Relaxed structures from a DFT study of a free-standing (001) film of 6 cation layers cut from β (C2/m) Ga2O3; indexed on a 12.2 × 3.0 × 5.8 Å cell, 2×1 cell, with 4 H2O taken up on each face per 37 Å² cell

They can include metastable forms, forms that only their symmetry keeps from distorting, and reference structures, such as a clean host or a free molecule. Many lattices were held, and may come from another functional. Learned potentials proposed many of the starting structures, and made any amorphous part.

A film (24 Ga, 16 H and 44 O atoms), relaxed in r2SCAN+rVV10:
84
Lattice="6.0842 0 0 1.521 6.1232 0 0 0 35" pbc="T T F"
H 3.966 4.79 6.994
H 7.008 4.789 6.994
O 3.08 4.941 7.355
O 6.122 4.941 7.355
H 3.079 5.895 7.633
H 6.122 5.895 7.632
H 2.311 1.758 8.174
H 5.35 1.762 8.174
O 1.482 1.309 8.396
O 4.523 1.309 8.396
H 3.044 4.082 8.808
H 6.086 4.083 8.808
O 3.031 3.638 9.697
O 6.073 3.638 9.697
Ga 1.527 0.827 10.162
Ga 4.569 0.827 10.162
O 1.53 5.932 10.415
O 4.572 5.932 10.415
Ga 1.513 4.043 10.829
Ga 4.555 4.043 10.829
O 1.52 2.139 11.508
O 4.562 2.139 11.509
O 3.041 4.203 12.219
O 6.083 4.203 12.219
Ga 3.04 2.306 12.899
Ga 6.082 2.306 12.899
O 3.04 0.397 13.225
O 6.082 0.397 13.225
Ga 3.039 5.53 13.531
Ga 6.081 5.53 13.531
O 1.519 2.673 14.061
O 4.561 2.673 14.061
O 3.04 5.049 15.302
O 6.082 5.049 15.302
Ga 1.517 2.199 15.834
Ga 4.559 2.199 15.834
O 3.039 1.2 16.122
O 6.081 1.2 16.122
Ga 1.519 5.416 16.46
Ga 4.561 5.416 16.46
O 1.519 3.527 17.15
O 4.561 3.527 17.15
O 3.04 5.586 17.856
O 6.083 5.586 17.856
Ga 3.041 3.696 18.545
Ga 6.083 3.696 18.545
O 3.042 1.789 18.883
O 6.084 1.789 18.883
Ga 1.521 0.79 19.172
Ga 4.563 0.79 19.172
O 1.52 4.062 19.703
O 4.562 4.063 19.703
O 1.521 0.313 20.944
O 4.563 0.313 20.944
Ga 1.52 3.579 21.473
Ga 4.562 3.579 21.473
O 3.041 2.588 21.779
O 6.083 2.589 21.779
Ga 3.042 0.679 22.106
Ga 6.085 0.679 22.106
O 1.521 4.905 22.785
O 4.563 4.906 22.785
O 1.521 0.846 23.496
O 4.563 0.846 23.496
Ga 3.05 5.064 24.174
Ga 6.092 5.064 24.175
O 3.034 3.176 24.589
O 6.076 3.176 24.589
Ga 1.516 2.157 24.841
Ga 4.559 2.157 24.842
O 1.533 5.467 25.307
O 4.575 5.467 25.307
H 1.52 5.019 26.194
H 4.562 5.019 26.194
O 1.562 1.669 26.605
O 4.604 1.669 26.605
H 0.736 1.214 26.825
H 3.777 1.214 26.825
H 1.487 3.202 27.368
H 4.529 3.202 27.368
O 1.488 4.156 27.645
O 4.53 4.156 27.645
H 3.643 4.308 28.006
H 6.685 4.308 28.006

A film (24 Ga, 16 H and 44 O atoms), relaxed in r2SCAN+rVV10:
84
Lattice="6.0842 0 0 1.521 6.1232 0 0 0 35.2" pbc="T T F"
H 3.968 4.799 6.994
H 7.008 4.799 6.992
O 3.082 4.951 7.354
O 6.122 4.952 7.354
H 3.083 5.906 7.631
H 6.125 5.906 7.632
H 2.317 1.771 8.172
H 5.36 1.769 8.172
O 1.489 1.318 8.393
O 4.532 1.317 8.393
H 3.049 4.09 8.804
H 6.091 4.09 8.804
O 3.037 3.643 9.692
O 6.079 3.643 9.693
Ga 1.535 0.832 10.158
Ga 4.577 0.832 10.158
O 1.538 5.937 10.41
O 4.58 5.937 10.41
Ga 1.519 4.048 10.824
Ga 4.561 4.048 10.824
O 1.526 2.144 11.504
O 4.568 2.143 11.504
O 3.046 4.208 12.215
O 6.088 4.208 12.215
Ga 3.044 2.311 12.895
Ga 6.087 2.312 12.895
O 3.043 0.402 13.222
O 6.085 0.402 13.222
Ga 3.043 5.534 13.528
Ga 6.085 5.534 13.528
O 1.523 2.679 14.057
O 4.565 2.679 14.057
O 3.042 5.055 15.299
O 6.085 5.054 15.299
Ga 1.521 2.204 15.83
Ga 4.563 2.204 15.83
O 3.042 1.206 16.118
O 6.085 1.206 16.12
Ga 1.521 5.423 16.457
Ga 4.563 5.423 16.457
O 1.521 3.532 17.146
O 4.564 3.532 17.146
O 3.042 5.591 17.853
O 6.085 5.592 17.852
Ga 3.042 3.701 18.542
Ga 6.085 3.701 18.54
O 3.042 1.793 18.879
O 6.085 1.795 18.883
Ga 1.521 0.794 19.171
Ga 4.564 0.795 19.171
O 1.52 4.07 19.698
O 4.565 4.07 19.697
O 1.521 0.317 20.944
O 4.566 0.321 20.945
Ga 1.522 3.585 21.467
Ga 4.565 3.584 21.466
O 3.043 2.595 21.763
O 6.086 2.598 21.786
Ga 3.042 0.691 22.106
Ga 6.086 0.688 22.11
O 1.518 4.908 22.784
O 4.569 4.908 22.78
O 1.526 0.852 23.494
O 4.557 0.854 23.495
Ga 3.051 5.062 24.164
Ga 6.087 5.056 24.16
O 3.037 3.18 24.555
O 6.078 3.167 24.622
Ga 4.553 2.156 24.848
Ga 1.524 2.161 24.857
O 1.527 5.488 25.268
O 4.573 5.453 25.298
H 4.574 5.029 26.189
H 1.44 5.347 26.25
O 1.73 1.691 26.605
O 4.441 1.696 26.632
H 3.474 1.545 26.779
H 1.141 0.994 26.91
H 4.609 3.207 27.399
H 5.137 0.34 27.531
O 4.653 4.16 27.688
O 7.119 5.64 27.82
H 6.396 5.019 28.01
H 3.857 4.311 28.208

A film (24 Ga, 16 H and 44 O atoms), relaxed in r2SCAN+rVV10:
84
Lattice="6.0842 0 0 1.521 6.1232 0 0 0 35.2" pbc="T T F"
H 3.956 4.799 7.021
H 6.997 4.799 7.02
O 3.07 4.951 7.381
O 6.111 4.951 7.381
H 3.071 5.904 7.661
H 6.113 5.905 7.661
H 2.305 1.768 8.204
H 5.348 1.767 8.204
O 1.477 1.316 8.426
O 4.519 1.316 8.426
H 3.039 4.09 8.834
H 6.081 4.09 8.834
O 3.027 3.645 9.723
O 6.069 3.645 9.723
Ga 1.523 0.833 10.191
Ga 4.565 0.833 10.191
O 1.526 5.938 10.444
O 4.568 5.938 10.444
Ga 1.509 4.049 10.855
Ga 4.551 4.049 10.855
O 1.515 2.145 11.536
O 4.557 2.145 11.536
O 3.036 4.209 12.246
O 6.078 4.209 12.246
Ga 3.035 2.313 12.927
Ga 6.077 2.313 12.927
O 3.035 0.403 13.253
O 6.077 0.403 13.253
Ga 3.035 5.535 13.559
Ga 6.077 5.535 13.559
O 1.514 2.679 14.088
O 4.556 2.679 14.088
O 3.035 5.053 15.329
O 6.077 5.053 15.329
Ga 1.513 2.202 15.861
Ga 4.555 2.202 15.861
O 3.034 1.204 16.15
O 6.076 1.204 16.15
Ga 1.514 5.42 16.488
Ga 4.556 5.421 16.487
O 1.514 3.53 17.176
O 4.556 3.53 17.176
O 3.036 5.589 17.882
O 6.077 5.589 17.882
Ga 3.036 3.699 18.57
Ga 6.077 3.699 18.571
O 3.037 1.792 18.911
O 6.079 1.791 18.91
Ga 1.516 0.792 19.2
Ga 4.558 0.792 19.2
O 1.515 4.069 19.726
O 4.556 4.067 19.728
O 1.516 0.318 20.973
O 4.556 0.315 20.973
Ga 1.514 3.583 21.493
Ga 4.557 3.582 21.498
O 3.035 2.594 21.807
O 6.078 2.594 21.8
Ga 3.037 0.687 22.138
Ga 6.076 0.687 22.134
O 1.515 4.905 22.81
O 4.553 4.907 22.813
O 1.509 0.846 23.519
O 4.563 0.858 23.526
Ga 3.03 5.046 24.19
Ga 6.077 5.072 24.195
O 3.04 3.161 24.626
O 6.08 3.186 24.611
Ga 1.51 2.159 24.852
Ga 4.563 2.157 24.909
O 1.52 5.46 25.324
O 4.544 5.484 25.299
H 1.53 5.047 26.22
H 4.635 5.324 26.277
O 1.367 1.737 26.64
O 4.618 1.635 26.655
H 1.987 1.063 26.939
H 5.566 1.571 26.876
H 1.548 3.239 27.442
H 3.991 0.316 27.52
O 1.535 4.192 27.718
O 5.052 5.619 27.843
H 5.779 5.017 28.067
H 2.366 4.347 28.18
